Relaxed structures from a DFT study of these cases:
- an O vacancy near the interface of amorphous Al2O3 on amorphous InGaZn4O7
- an O vacancy with added N near the interface of amorphous Al2O3 on amorphous InGaZn4O7

They can include metastable forms and reference structures, such as a clean host or a free molecule. Learned potentials proposed many of the starting structures, and made any amorphous part.

A periodic cell (Al52Ga11In11NO154Zn44, charge +1), relaxed in r2SCAN:
273
Lattice="11 0 0 0 11 0 0 0 25.5228" pbc="T T T"
O 2.176 0.315 0.017
Al 3.619 1.349 0.044
Zn 3.556 4.377 0.053
Zn 0.552 1.327 0.205
O 5.509 3.887 0.177
O 8.556 7.753 0.184
Zn 2.269 6.94 0.344
Al 10.68 4.575 0.353
Zn 10.516 7.899 0.442
Zn 5.086 8.639 0.392
Ga 6.642 0.506 0.517
O 7.004 9.735 0.593
In 7.559 5.824 0.666
O 3.201 8.827 0.791
Zn 8.608 2.333 1.408
O 2.992 5.597 1.449
O 6.012 7.204 1.445
O 3.948 1.898 1.696
O 10.414 1.579 1.834
O 6.865 1.387 2.12
O 7.752 4.006 2.073
O 10.846 4.482 2.146
O 0.856 7.616 2.099
In 7.738 8.463 2.138
In 5.692 3.219 2.281
Zn 4.452 6.535 2.388
Zn 1.344 5.718 2.574
O 8.71 6.625 2.588
Zn 2.352 8.897 2.617
Zn 10.679 10.917 2.779
Ga 3.043 0.981 3.031
O 9.527 9.377 2.986
O 1.661 10.699 3.028
Zn 0.328 2.798 3.174
O 4.88 4.909 3.344
Zn 10.478 7.691 3.531
In 8.937 4.842 3.65
O 3.792 7.927 3.632
O 6.945 9.585 3.689
O 4.395 0.002 3.802
Zn 6.315 0.632 3.836
O 2.159 2.449 3.814
O 5.452 2.533 4.398
O 1.944 5.496 4.445
Zn 5.233 9 4.456
Ga 8.654 10.03 4.633
O 10.199 3.403 4.72
In 3.427 3.88 4.673
O 10.29 0.191 4.794
Zn 5.736 5.819 4.844
O 0.952 8.429 4.848
O 9.951 6.358 5.074
Zn 2.621 7.313 5.097
Zn 1.088 10.39 5.071
O 7.668 0.472 5.346
O 7.558 5.06 5.278
O 6.365 7.429 5.634
Zn 4.287 0.623 5.652
In 0.378 4.873 5.755
Zn 9.42 1.619 5.894
O 8.937 8.692 5.883
Ga 8.146 6.892 5.952
O 4.638 4.73 6.109
O 2.434 0.273 6.166
In 6.432 3.311 6.18
O 4.98 9.811 6.222
O 1.843 3.608 6.63
In 10.811 8.025 6.599
O 3.295 7.71 6.856
Zn 6.606 10.861 6.872
O 5.379 1.517 7.018
Zn 1.498 1.69 6.971
O 8.189 2.525 7.13
Zn 5.377 8.197 7.27
Zn 2.923 9.636 7.337
O 0.6 6.216 7.439
O 10.696 1.504 7.559
O 0.904 9.409 7.632
O 8.697 6.89 7.787
Zn 4.689 5.255 7.982
O 6.241 4.134 8.213
Zn 2.337 6.898 8.293
O 6.732 9.656 8.373
Zn 4.224 1.234 8.541
Zn 9.711 2.903 8.519
Ga 1.994 3.881 8.48
Zn 0.068 10.859 8.572
O 5.555 6.886 8.676
Zn 7.002 2.437 8.771
O 2.569 2.162 8.877
Zn 7.279 5.681 8.925
Zn 10.234 5.767 8.905
O 3.889 10.322 8.957
O 3.114 5.159 9.129
In 8.309 8.553 9.123
O 0.399 4.01 9.361
O 8.797 4.502 9.351
O 9.528 10.15 9.624
O 5.688 1.452 9.874
O 2.586 7.691 10.007
Zn 5.709 10.328 9.985
O 8.567 2.058 10.057
O 1.088 0.04 10.229
O 10.546 7.12 10.259
O 7.537 7.159 10.47
Zn 5.554 7.462 10.53
In 2.755 9.693 10.648
Ga 8.568 0.37 10.749
In 2.09 1.782 10.933
Ga 8.445 3.699 11.1
Ga 1.167 7.256 11.095
Zn 3.502 5.17 11.168
O 7.226 10.269 11.231
O 6.621 3.961 11.307
Zn 0.38 4.467 11.286
Ga 5.426 2.511 11.364
Zn 10.745 9.942 11.351
O 3.733 3.251 11.583
Zn 9.043 6.952 11.714
O 4.752 9.275 11.668
O 3.238 0.365 11.848
O 9.606 4.98 11.837
O 4.961 6.233 11.937
O 1.187 8.837 12.024
O 0.669 2.73 12.114
O 1.719 5.731 12.063
O 9.714 0.364 12.184
O 9.41 8.648 12.617
Zn 6.498 5.315 12.756
N 5.809 1.379 12.929
O 8.536 2.697 12.872
Al 4.527 10.853 12.874
Zn 7.746 9.566 12.991
Ga 10.205 1.902 13.06
Zn 4.729 7.777 13.139
O 8.008 6.2 13.632
Zn 0.011 8.572 13.672
Zn 9.638 5.213 13.793
O 4.588 1.438 13.868
Zn 4.291 3.332 13.95
O 2.959 7.444 13.889
Ga 7.134 2.334 14.036
Al 1.932 6.013 14.024
Zn 1.394 2.894 14.101
O 6.376 8.279 14.124
O 2.687 4.334 14.208
O 0.172 6.654 14.19
O 0.409 1.21 14.265
O 6.167 4.009 14.287
O 4.241 9.815 14.341
O 10.56 3.72 14.456
O 7.218 10.562 14.614
O 1.244 9.576 14.829
Al 7.607 7.289 14.99
Al 2.841 8.835 14.956
Al 5.788 9.724 15.306
Al 0.405 10.991 15.491
O 7.817 1.861 15.717
O 9.105 7.802 15.832
O 1.729 5.896 15.932
O 9.743 10.427 15.898
Al 8.14 0.158 15.954
Al 5.904 4.745 16.015
O 4.33 5.637 15.994
Al 0.113 6.708 16.025
O 4.47 3.161 16.083
Al 10.771 3.795 16.185
Al 2.955 4.375 16.17
O 6.833 6.339 16.235
O 1.5 3.189 16.256
O 5.304 0.088 16.58
O 10.065 5.408 16.614
O 3.183 8.322 16.596
O 6.417 8.864 16.725
O 0.92 0.508 17.007
O 7.376 4.11 16.957
Al 9.769 8.979 16.951
Al 4.814 1.735 17.068
O 0.348 8.169 17.061
O 9.846 2.829 17.253
Al 3.529 6.458 17.426
Al 7.947 2.484 17.504
Al 8.502 5.341 17.546
Al 1.606 1.954 17.555
O 7.748 0.018 17.704
Al 6.421 7.435 17.82
Al 1.925 8.609 17.847
O 3.279 1.496 17.942
O 3.053 4.704 17.937
Al 6.096 10.224 18.003
O 6.132 2.311 18.16
O 5.031 6.512 18.437
O 7.771 6.578 18.586
O 2.426 7.156 18.639
O 9.486 9.424 18.652
O 2.221 10.014 18.828
O 1.074 2.918 18.927
O 8.751 1.889 19.105
Al 10.169 3.052 19.119
O 9.147 4.551 19.094
O 5.967 8.791 19.09
Al 8.941 0.13 19.246
O 5.102 0.112 19.345
Al 3.343 0.309 19.258
Al 2.498 4.165 19.503
Al 5.732 3.064 19.694
O 6.446 4.657 20.049
O 3.934 3.083 20.104
O 1.12 5.277 20.073
Al 5.187 5.897 20.092
O 0.725 8.393 20.13
Al 9.995 8.481 20.052
Al 8.177 5.6 20.165
O 10.674 0.247 20.254
Al 2.014 6.938 20.344
Al 1.178 10.125 20.419
O 9.339 6.969 20.471
O 3.559 5.558 20.644
Al 5.032 8.619 20.586
O 7.751 10.776 20.552
O 2.447 0.398 20.788
Al 6.107 0.324 20.889
O 10.514 3.019 20.953
O 3.299 8.323 20.984
O 5.914 2.055 21.136
O 5.847 7.129 21.198
Al 0.548 4.357 21.433
O 9.519 9.17 21.637
Al 10.74 1.416 21.674
O 5.295 9.957 21.678
Al 4.279 2.615 21.845
O 8.355 5.538 22.035
O 2.165 3.761 22.052
O 1.82 6.63 22.15
Al 9.02 7.289 22.193
Al 8.403 10.464 22.226
O 0.947 10.052 22.356
O 9.228 1.111 22.52
Al 3.275 5.322 22.518
Al 2.35 0.305 22.579
O 3.966 1.132 22.766
O 4.71 4.072 22.817
Al 2.962 8.062 22.757
O 1.065 1.599 22.939
O 6.83 0.313 22.988
O 10.77 4.809 22.976
O 7.623 7.933 23.009
Al 5.967 7.207 23.093
O 4.2 6.822 23.171
O 10.423 7.485 23.288
O 7.544 3.367 23.406
Al 8.941 4.574 23.353
Al 10.614 9.301 23.381
Al 5.064 10.552 23.398
O 3.249 9.841 23.503
Al 7.898 1.647 23.55
Al 0.804 6.348 23.666
Al 1.638 3.252 23.775
O 8.96 9.937 23.896
Al 6.032 4.208 24.008
O 2.273 5.086 24.103
O 5.752 8.86 24.112
O 6.531 5.872 24.219
O 1.924 7.864 24.233
Al 7.695 8.884 24.562
O 3.022 2.728 24.748
Al 2.115 9.566 25.025
O 5.046 0.409 25.093
O 0.393 3.154 25.113
O 9.066 4.723 25.14
O 0.291 9.543 25.096
O 8.019 1.469 25.28
O 0.34 6.143 25.441

A periodic cell (Al52Ga11In11NO154Zn44, net moment 1 μB), relaxed in r2SCAN:
273
Lattice="11 0 0 0 11 0 0 0 25.5228" pbc="T T T"
Al 3.623 1.354 0.048
Zn 3.579 4.405 0.048
Zn 0.546 1.317 0.202
O 5.532 3.905 0.171
O 8.551 7.744 0.168
Al 10.68 4.574 0.357
Zn 2.236 6.974 0.386
Zn 10.506 7.898 0.43
Zn 5.082 8.633 0.383
Ga 6.647 0.499 0.516
O 7.004 9.729 0.584
In 7.549 5.806 0.662
O 3.204 8.841 0.793
Zn 8.612 2.304 1.426
O 2.984 5.599 1.438
O 6.001 7.191 1.43
O 3.95 1.873 1.705
O 10.411 1.544 1.826
O 6.874 1.362 2.123
O 7.746 3.98 2.059
O 10.839 4.466 2.145
O 0.865 7.594 2.069
In 7.733 8.441 2.121
In 5.688 3.188 2.278
Zn 4.453 6.511 2.384
Zn 1.345 5.691 2.575
O 8.693 6.592 2.562
Zn 2.344 8.892 2.631
Zn 10.7 10.879 2.794
Ga 3.031 0.94 3.038
O 9.52 9.346 2.953
O 1.652 10.673 3.009
Zn 0.318 2.761 3.158
O 4.845 4.865 3.325
Zn 10.458 7.652 3.492
In 8.923 4.804 3.635
O 3.776 7.897 3.612
O 6.934 9.566 3.657
Zn 6.301 0.608 3.841
O 2.143 2.421 3.79
O 4.394 10.964 3.786
O 5.475 2.498 4.372
O 1.929 5.45 4.437
Zn 5.238 8.947 4.434
Ga 8.629 9.993 4.609
O 10.17 3.342 4.692
In 3.4 3.829 4.672
O 10.254 0.145 4.779
Zn 5.705 5.742 4.835
O 0.899 8.343 4.801
O 9.931 6.285 5.034
Zn 2.585 7.283 5.057
Zn 0.98 10.286 5.218
O 7.535 5.003 5.259
O 7.649 0.423 5.354
O 6.322 7.374 5.566
Zn 4.279 0.536 5.654
In 0.352 4.8 5.732
O 8.887 8.619 5.82
Zn 9.404 1.576 5.886
Ga 8.093 6.832 5.908
O 2.429 0.233 6.115
O 4.632 4.641 6.097
In 6.432 3.227 6.174
O 5.006 9.752 6.194
O 1.827 3.572 6.609
In 10.739 7.909 6.56
O 3.239 7.716 6.809
Zn 6.598 10.793 6.89
O 5.374 1.455 6.994
Zn 1.507 1.635 6.957
O 8.188 2.474 7.135
Zn 5.323 8.139 7.237
O 0.547 6.135 7.416
O 0.763 9.498 7.354
Zn 2.842 9.61 7.353
O 10.686 1.491 7.526
O 8.695 6.819 7.722
Zn 4.673 5.1 7.984
O 6.242 4.022 8.212
Zn 2.341 6.755 8.182
O 6.687 9.591 8.393
Zn 4.246 1.184 8.546
Zn 9.704 2.851 8.532
Ga 1.986 3.806 8.478
O 5.564 6.749 8.537
Zn 10.992 10.823 8.516
O 2.527 2.059 8.761
Zn 7.01 2.338 8.786
Zn 7.278 5.575 8.888
Zn 10.219 5.698 8.916
O 3.819 10.301 8.91
O 3.091 5.109 9.091
In 8.262 8.454 9.072
O 0.403 3.954 9.386
O 8.797 4.436 9.383
O 9.46 10.077 9.57
O 2.326 7.685 9.81
O 5.705 1.359 9.877
O 8.588 2 10.069
Zn 5.665 10.214 10.062
O 1.078 10.92 10.126
O 10.41 7.113 10.228
O 7.486 7.046 10.394
Zn 5.468 7.254 10.399
In 2.779 9.557 10.627
Ga 8.532 0.302 10.737
In 2.086 1.645 10.837
Ga 1.066 7.186 11.018
Ga 8.435 3.644 11.145
O 3.647 3.108 11.233
O 4.719 8.839 11.232
Zn 10.733 9.79 11.207
O 6.612 3.897 11.343
Zn 0.395 4.377 11.323
Zn 3.47 5.023 11.252
O 7.178 10.283 11.312
Ga 5.396 2.446 11.362
Zn 8.923 6.951 11.693
O 3.1 0.18 11.901
O 9.628 4.936 11.876
O 1.69 5.727 12.036
O 4.907 6.117 11.959
O 1.147 8.737 11.993
O 9.794 0.235 12.083
O 0.743 2.646 12.141
O 9.389 8.606 12.642
O 8.579 2.553 12.831
Zn 6.437 5.272 12.785
Ga 10.256 1.759 12.911
N 5.432 1.502 12.992
Zn 4.739 7.858 12.982
Zn 7.753 9.609 13.035
Al 3.965 0.398 13.37
O 7.966 6.298 13.566
Zn 9.746 5.531 13.745
Zn 0.013 8.613 13.659
O 2.993 7.544 13.851
Zn 1.732 2.694 14.048
Al 2.05 6.06 13.989
O 6.323 8.351 14.1
O 2.709 4.415 14.198
O 0.268 6.663 14.282
O 0.164 1.441 14.433
O 3.232 1.59 14.391
Zn 4.911 2.725 14.352
O 4.207 9.935 14.354
Ga 8.099 3.151 14.533
O 6.497 4.129 14.455
O 7.249 10.62 14.643
O 9.806 3.906 14.748
O 1.234 9.695 14.76
Al 2.833 8.917 14.937
Al 7.573 7.362 14.956
Al 5.789 9.791 15.252
Al 0.386 0.087 15.5
O 9.051 7.889 15.817
O 7.931 1.931 15.906
Al 8.139 0.213 15.997
O 4.404 5.688 15.975
O 1.927 6.063 16.005
O 9.753 10.49 15.955
Al 3.022 4.435 16.053
Al 5.984 4.848 16.094
Al 0.301 6.747 16.122
O 4.686 3.248 16.179
O 1.45 3.32 16.201
Al 10.734 3.864 16.231
O 6.862 6.432 16.255
O 5.355 0.199 16.567
O 3.184 8.44 16.583
O 6.322 8.913 16.711
O 10.242 5.526 16.808
Al 9.765 9.014 16.944
O 0.987 0.576 16.994
O 7.498 4.204 17.02
O 0.381 8.266 17.049
Al 4.892 1.794 17.181
O 9.911 2.912 17.372
Al 3.499 6.482 17.36
Al 1.638 2.054 17.491
Al 8.017 2.569 17.635
Al 8.629 5.416 17.645
Al 6.425 7.476 17.803
Al 1.962 8.684 17.848
O 7.747 10.995 17.751
O 3.304 1.589 17.945
O 3.092 4.696 17.878
Al 6.08 10.248 17.98
O 6.214 2.385 18.258
O 5.026 6.545 18.411
O 7.777 6.622 18.623
O 2.432 7.196 18.616
O 9.509 9.429 18.667
O 1.134 2.942 18.933
O 2.234 10.071 18.853
O 5.965 8.832 19.093
O 8.808 1.892 19.167
Al 10.232 3.076 19.177
O 9.167 4.572 19.194
Al 8.942 0.125 19.258
O 5.092 0.173 19.319
Al 3.326 0.396 19.263
Al 2.526 4.182 19.447
Al 5.753 3.119 19.776
O 3.95 3.115 20.113
O 6.455 4.713 20.099
O 1.156 5.282 20.068
Al 5.192 5.953 20.069
O 0.75 8.414 20.148
Al 10.021 8.503 20.07
Al 8.17 5.641 20.214
O 10.692 0.248 20.279
Al 2.041 6.956 20.332
Al 1.199 10.15 20.436
O 9.361 6.993 20.496
O 3.576 5.591 20.633
Al 5.034 8.658 20.585
O 7.751 10.79 20.573
O 2.456 0.442 20.814
Al 6.105 0.354 20.863
O 10.579 3.019 20.983
O 3.306 8.344 20.987
O 5.898 2.071 21.186
O 5.854 7.171 21.193
Al 0.61 4.365 21.442
Al 10.758 1.411 21.698
O 9.538 9.193 21.656
O 5.284 10.007 21.666
Al 4.224 2.643 21.869
O 2.22 3.745 22.069
O 8.368 5.571 22.069
O 1.833 6.633 22.144
Al 9.04 7.315 22.213
Al 8.403 10.474 22.244
O 0.96 10.072 22.376
O 9.235 1.122 22.533
Al 3.297 5.342 22.518
Al 2.357 0.321 22.608
O 3.959 1.156 22.803
O 4.721 4.095 22.821
Al 2.97 8.074 22.76
O 6.842 0.313 23.018
O 1.071 1.611 22.971
O 10.801 4.813 22.973
O 7.629 7.967 22.998
Al 5.975 7.229 23.087
O 4.212 6.836 23.165
O 10.442 7.499 23.302
O 7.561 3.381 23.397
Al 8.97 4.578 23.354
Al 10.624 9.317 23.391
Al 5.072 10.572 23.4
O 3.262 9.845 23.502
Al 7.9 1.659 23.557
Al 0.826 6.355 23.672
Al 1.652 3.265 23.799
O 8.973 9.947 23.913
Al 6.049 4.224 23.998
O 2.284 5.097 24.098
O 5.751 8.869 24.102
O 6.536 5.891 24.209
O 1.936 7.866 24.236
Al 7.698 8.894 24.563
O 3.037 2.75 24.771
Al 2.124 9.571 25.026
O 5.049 0.411 25.099
O 0.4 3.157 25.125
O 9.073 4.725 25.135
O 0.3 9.546 25.105
O 8.017 1.478 25.283
O 0.339 6.138 25.434
O 2.18 0.326 25.505

A periodic cell (Al52Ga11In11NO154Zn44, charge +1), relaxed in r2SCAN:
273
Lattice="11 0 0 0 11 0 0 0 25.5228" pbc="T T T"
O 2.187 0.32 0.015
Al 3.629 1.351 0.049
Zn 3.57 4.381 0.065
Zn 0.555 1.323 0.2
O 5.521 3.898 0.187
O 8.561 7.759 0.187
Zn 2.284 6.937 0.336
Al 10.687 4.576 0.356
Zn 10.52 7.902 0.444
Zn 5.089 8.645 0.387
Ga 6.647 0.51 0.523
O 7.007 9.74 0.596
In 7.563 5.827 0.675
O 3.206 8.829 0.792
Zn 8.607 2.338 1.413
O 6.004 7.209 1.443
O 2.99 5.599 1.455
O 3.952 1.897 1.701
O 10.41 1.577 1.826
O 6.864 1.386 2.129
O 7.744 4.001 2.078
O 10.841 4.482 2.147
O 0.846 7.621 2.103
In 7.727 8.462 2.141
In 5.688 3.217 2.292
Zn 4.452 6.536 2.391
Zn 1.336 5.722 2.566
O 8.685 6.615 2.579
Zn 2.346 8.898 2.608
Zn 10.656 10.911 2.763
Ga 3.032 0.98 3.026
O 9.514 9.368 2.99
O 1.646 10.699 3.01
Zn 0.312 2.796 3.171
O 4.864 4.904 3.347
Zn 10.468 7.687 3.531
O 3.778 7.927 3.629
In 8.915 4.841 3.653
O 6.933 9.584 3.693
Zn 6.3 0.629 3.839
O 2.144 2.447 3.801
O 4.381 10.999 3.801
O 5.436 2.526 4.405
O 1.922 5.498 4.441
Zn 5.217 9.001 4.456
Ga 8.639 10.028 4.637
O 10.172 3.398 4.714
In 3.399 3.879 4.674
O 10.266 0.194 4.779
Zn 5.713 5.817 4.847
O 0.931 8.434 4.85
Zn 1.066 10.396 5.037
O 9.924 6.361 5.06
Zn 2.599 7.312 5.083
O 7.535 5.058 5.281
O 7.65 0.467 5.355
O 6.34 7.43 5.63
Zn 4.266 0.628 5.651
In 0.35 4.873 5.744
Zn 9.387 1.624 5.886
O 8.914 8.693 5.897
Ga 8.121 6.887 5.95
O 2.407 0.266 6.138
O 4.616 4.725 6.107
In 6.406 3.311 6.189
O 4.95 9.809 6.223
O 1.809 3.598 6.603
In 10.794 8.037 6.599
O 3.262 7.715 6.843
Zn 6.579 10.856 6.872
O 5.357 1.513 7.025
Zn 1.458 1.669 6.961
O 8.156 2.527 7.137
Zn 5.341 8.183 7.266
Zn 2.898 9.642 7.302
O 0.55 6.213 7.422
O 10.648 1.499 7.539
O 0.876 9.411 7.658
O 8.651 6.869 7.783
Zn 4.653 5.248 7.981
O 6.199 4.124 8.229
Zn 2.294 6.868 8.255
O 6.691 9.647 8.371
Zn 9.678 2.906 8.514
Ga 1.961 3.854 8.459
Zn 4.204 1.27 8.55
Zn 10.978 10.858 8.554
O 5.507 6.88 8.679
O 2.495 2.11 8.806
Zn 6.976 2.442 8.788
Zn 10.192 5.765 8.899
O 3.847 10.341 8.946
Zn 7.227 5.673 8.956
O 3.064 5.149 9.091
In 8.264 8.523 9.1
O 0.359 3.998 9.332
O 8.76 4.503 9.357
O 9.438 10.148 9.62
O 5.658 1.453 9.903
O 2.501 7.659 9.965
Zn 5.656 10.329 9.951
O 8.539 2.07 10.069
O 0.992 0.042 10.214
O 10.486 7.141 10.234
O 7.474 7.167 10.474
Zn 5.468 7.461 10.538
In 2.618 9.668 10.533
Ga 8.485 0.376 10.739
In 2.07 1.748 10.896
Ga 8.438 3.713 11.114
Zn 3.464 5.13 11.149
Ga 1.108 7.224 11.086
O 3.649 3.197 11.338
O 6.62 3.993 11.338
Zn 0.352 4.424 11.265
Zn 10.663 9.901 11.343
O 7.101 10.347 11.27
Ga 5.4 2.554 11.368
O 4.628 9.096 11.574
Zn 8.993 6.969 11.706
O 9.604 5.005 11.824
O 3.127 0.279 11.88
O 4.929 6.175 11.939
O 1.682 5.695 12.038
O 1.145 8.815 12.001
O 0.651 2.696 12.092
O 9.634 0.34 12.178
O 9.394 8.668 12.594
Zn 6.518 5.365 12.765
Al 4.327 10.439 12.76
O 8.605 2.758 12.91
Ga 10.215 1.85 13.022
Zn 7.761 9.663 12.986
N 5.697 1.923 13.168
Zn 4.753 7.629 13.237
O 5.343 0.595 13.521
O 8.048 6.283 13.61
Zn 10.981 8.552 13.671
Zn 9.654 5.241 13.781
O 2.956 7.345 13.895
Zn 4.439 3.211 14.006
Al 1.933 5.919 13.986
O 6.391 8.361 14.043
Ga 7.235 2.558 14.141
Zn 1.399 2.885 14.104
O 2.766 4.265 14.143
O 0.204 6.649 14.198
O 0.406 1.202 14.256
O 6.311 4.214 14.418
O 4.162 9.659 14.369
O 10.622 3.803 14.484
O 7.391 10.528 14.692
O 1.236 9.517 14.834
Al 7.665 7.433 14.934
Al 2.804 8.708 14.995
Al 5.797 9.867 15.234
Al 0.471 10.982 15.487
O 7.862 1.921 15.779
O 9.163 7.895 15.782
O 4.217 2.887 15.908
O 1.779 5.827 15.904
Al 8.221 0.213 16.015
Al 6.095 4.982 16.023
O 4.404 5.519 16.036
Al 0.204 6.711 16.025
O 9.825 10.498 15.996
Al 2.996 4.289 16.135
Al 10.815 3.847 16.21
O 6.874 6.535 16.207
O 1.492 3.182 16.265
O 5.304 0.142 16.547
O 3.171 8.21 16.626
O 10.141 5.469 16.677
O 6.335 8.928 16.691
O 1.058 0.488 16.976
O 7.454 4.242 16.991
Al 9.831 9.002 16.961
Al 4.78 1.735 17.076
O 0.389 8.151 17.09
O 9.86 2.91 17.284
Al 3.55 6.399 17.431
Al 7.962 2.58 17.52
Al 1.644 1.958 17.56
Al 8.632 5.39 17.64
O 7.747 0.019 17.732
Al 6.441 7.504 17.806
O 3.094 4.638 17.926
Al 1.955 8.561 17.903
O 3.297 1.525 18.027
Al 6.089 10.244 17.966
O 6.111 2.419 18.104
O 5.067 6.522 18.42
O 7.794 6.619 18.591
O 2.447 7.088 18.663
O 9.511 9.432 18.661
O 2.276 9.985 18.848
O 1.082 2.908 18.936
O 8.755 1.91 19.098
Al 10.191 3.061 19.145
O 5.982 8.82 19.087
Al 8.941 0.14 19.242
O 9.181 4.578 19.171
O 5.136 0.148 19.324
Al 3.367 0.302 19.283
Al 2.504 4.142 19.499
Al 5.727 3.09 19.687
O 3.946 3.1 20.132
O 6.458 4.676 20.058
O 1.139 5.258 20.085
Al 5.199 5.917 20.084
O 0.747 8.388 20.121
Al 10.013 8.493 20.064
Al 8.165 5.629 20.202
O 10.695 0.252 20.256
Al 2.041 6.912 20.364
Al 1.2 10.121 20.428
O 9.345 6.987 20.491
Al 5.052 8.63 20.586
O 7.776 10.785 20.565
O 3.579 5.569 20.656
O 2.464 0.393 20.802
Al 6.132 0.336 20.874
O 10.533 3.011 20.972
O 3.32 8.321 20.991
O 5.938 2.067 21.121
O 5.87 7.142 21.195
Al 0.562 4.352 21.451
Al 10.761 1.407 21.686
O 9.545 9.183 21.653
O 5.305 9.98 21.666
Al 4.309 2.619 21.856
O 2.176 3.766 22.073
O 8.355 5.559 22.059
O 1.832 6.629 22.16
Al 9.035 7.304 22.211
Al 8.419 10.471 22.238
O 0.963 10.053 22.363
O 9.247 1.114 22.535
Al 3.292 5.322 22.529
Al 2.369 0.308 22.59
O 3.987 1.138 22.772
O 4.727 4.075 22.829
Al 2.978 8.066 22.762
O 6.845 0.322 22.994
O 1.084 1.596 22.954
O 10.775 4.82 22.983
O 7.633 7.954 23.012
Al 5.982 7.216 23.096
O 4.217 6.826 23.176
O 10.436 7.494 23.305
O 7.556 3.373 23.411
Al 8.95 4.582 23.363
Al 10.627 9.31 23.39
Al 5.08 10.564 23.395
O 3.265 9.847 23.505
Al 7.912 1.654 23.558
Al 0.814 6.351 23.674
Al 1.657 3.253 23.788
O 8.973 9.945 23.909
Al 6.047 4.217 24.019
O 2.289 5.094 24.117
O 5.76 8.87 24.109
O 6.544 5.882 24.226
O 1.935 7.871 24.235
Al 7.704 8.894 24.57
O 3.041 2.733 24.755
Al 2.124 9.571 25.027
O 5.055 0.413 25.096
O 0.406 3.157 25.117
O 9.072 4.725 25.149
O 0.302 9.55 25.104
O 8.023 1.475 25.287
O 0.349 6.145 25.447
